Relaxed structures: Al0.6875Ga0.3125As0.6875P0.3125/In0.0625Al0.3125Ga0.625P on In0.3125Al0.6875P(001)

Each layer is strained to the substrate's lattice, and an alloy is one quasirandom cell.

Bulk Al0.6875Ga0.3125As0.6875P0.3125, strained in its (001) plane (11 Al, 11 As, 5 Ga and 5 P atoms), relaxed in r2SCAN+rVV10:
32
Lattice="7.9125 0 0 0 7.9125 0 0 0 11.1899" pbc="T T T"
Al 0.044 4.007 0.704
Al 0.011 7.863 0.656
Ga 3.945 7.906 0.698
Al 3.911 3.964 0.751
P 1.967 3.983 2.111
As 5.944 3.981 2.103
As 1.967 7.891 2.114
As 5.946 7.889 2.109
Al 1.97 2.024 3.452
Al 5.94 1.989 3.496
Al 1.98 5.894 3.533
Al 5.931 5.923 3.577
As 0.014 1.992 4.902
As 3.94 1.99 4.899
P 0.015 5.92 4.892
P 3.94 5.918 4.895
Al 0.044 4.004 6.296
Ga 3.913 4.006 6.309
Al 0.007 7.865 6.251
Al 3.948 7.857 6.262
P 1.971 3.979 7.683
As 5.942 3.973 7.681
As 1.972 7.891 7.68
As 5.941 7.89 7.681
Ga 1.978 2.02 9.037
Al 5.936 1.982 9.081
Ga 1.941 5.895 9.09
Ga 5.974 5.924 9.135
As 0.013 1.995 10.492
As 3.944 1.998 10.491
P 0.017 5.919 10.487
As 3.942 5.917 10.493

Bulk In0.0625Al0.3125Ga0.625P, strained in its (001) plane (In0.0625Al0.3125Ga0.625P), relaxed in r2SCAN+rVV10:
{"group": "Pm", "cell": {"a": 7.913, "b": 7.913, "c": 10.717, "beta": 90.0}, "sites": [["Al", "1a", 0.0003, 0, 0.0625], ["Al", "1a", 0.5006, 0, 0.5631], ["Al", "1b", 0.9994, 0.5, 0.5621], ["Al", "2c", 0.2521, 0.2521, 0.31], ["Ga", "1a", 0.5002, 0, 0.0628], ["Ga", "1b", 0.4999, 0.5, 0.0623], ["Ga", "1b", 0.5004, 0.5, 0.5629], ["Ga", "1b", 0, 0.5, 0.0618], ["Ga", "2c", 0.2521, 0.2522, 0.8151], ["Ga", "2c", 0.7475, 0.2521, 0.3099], ["Ga", "2c", 0.748, 0.2522, 0.8151], ["In", "1a", 0.9999, 0, 0.5624], ["P", "1a", 0.2503, 0, 0.1876], ["P", "1a", 0.2621, 0, 0.6952], ["P", "1a", 0.7383, 0, 0.6954], ["P", "1a", 0.7499, 0, 0.1871], ["P", "1b", 0.25, 0.5, 0.6875], ["P", "1b", 0.2515, 0.5, 0.1853], ["P", "1b", 0.7484, 0.5, 0.1848], ["P", "1b", 0.7498, 0.5, 0.6878], ["P", "2c", 0.5, 0.2502, 0.4376], ["P", "2c", 0.5001, 0.2516, 0.9399], ["P", "2c", 0.9998, 0.2622, 0.4294], ["P", "2c", 0.9999, 0.2501, 0.9378]]}

A superlattice of the two layers (26 Al, 16 As, 21 Ga, 1 In and 32 P atoms), relaxed in r2SCAN:
96
Lattice="7.9125 0 0 0 7.9125 0 0 0 32.8633" pbc="T T T"
Al 0.039 3.966 0.699
Al 3.919 3.966 0.701
Ga 3.961 7.903 0.671
Al 7.908 7.901 0.679
P 1.98 3.976 2.084
As 5.934 3.975 2.087
As 1.979 7.897 2.097
As 5.934 7.895 2.118
Al 1.983 2.026 3.441
Al 5.929 1.996 3.495
Al 1.982 5.89 3.509
Al 5.93 5.917 3.564
As 0.017 1.993 4.884
As 3.938 1.991 4.902
P 0.018 5.918 4.875
P 3.938 5.917 4.883
Al 0.008 7.864 6.239
Al 0.044 4.003 6.283
Ga 3.91 4.01 6.306
Al 3.948 7.855 6.256
P 1.968 3.979 7.677
As 5.943 3.972 7.674
As 1.971 7.891 7.674
As 5.942 7.89 7.674
Ga 1.978 2.021 9.033
Al 5.936 1.982 9.079
Ga 1.94 5.892 9.085
Ga 5.975 5.922 9.132
As 0.014 1.997 10.491
As 3.943 2 10.493
P 0.018 5.915 10.485
As 3.941 5.913 10.493
Al 0.016 7.861 11.839
Al 0.044 4.008 11.901
Ga 3.94 7.905 11.89
Al 3.91 3.965 11.952
P 1.964 3.987 13.317
As 5.946 3.985 13.307
As 1.959 7.889 13.311
As 5.952 7.887 13.284
Al 1.961 2.021 14.65
Al 5.951 1.975 14.677
Al 1.975 5.899 14.747
Al 5.937 5.94 14.773
As 0.006 1.975 16.107
As 3.95 1.975 16.063
P 0.006 5.934 16.106
P 3.95 5.939 16.085
Ga 3.957 3.997 17.445
Ga 7.911 3.999 17.489
Al 0.01 7.866 17.494
Ga 3.948 7.874 17.473
P 2.002 3.971 18.795
P 5.91 3.971 18.79
P 1.985 7.898 18.834
P 5.927 7.898 18.812
Al 1.998 1.997 20.125
Ga 5.91 1.995 20.123
Al 1.999 5.915 20.154
Ga 5.908 5.918 20.15
P 7.911 2.076 21.407
P 7.91 5.837 21.426
P 3.955 1.978 21.502
P 3.955 5.935 21.523
In 0 0.005 22.849
Al 7.907 3.952 22.843
Al 3.961 0.004 22.861
Ga 3.959 3.953 22.854
P 1.977 3.954 24.19
P 5.933 3.954 24.193
P 2.075 0.003 24.279
P 5.841 0.003 24.281
Ga 1.997 1.999 25.567
Ga 5.916 1.999 25.565
Ga 1.997 5.915 25.564
Ga 5.916 5.914 25.562
P 3.959 1.999 26.913
P 7.91 1.982 26.878
P 3.959 5.914 26.914
P 7.91 5.931 26.877
Ga 3.961 0.002 28.221
Al 7.91 0.001 28.209
Ga 0.001 3.955 28.214
Ga 3.957 3.955 28.252
P 1.975 0.003 29.542
P 5.938 0.003 29.556
P 1.971 3.954 29.565
P 5.943 3.954 29.56
Al 1.974 1.972 30.886
Ga 5.938 1.983 30.9
Al 1.977 5.941 30.871
Ga 5.934 5.929 30.885
P 0.007 1.978 32.236
P 3.949 1.985 32.225
P 0.007 5.933 32.215
P 3.949 5.927 32.206
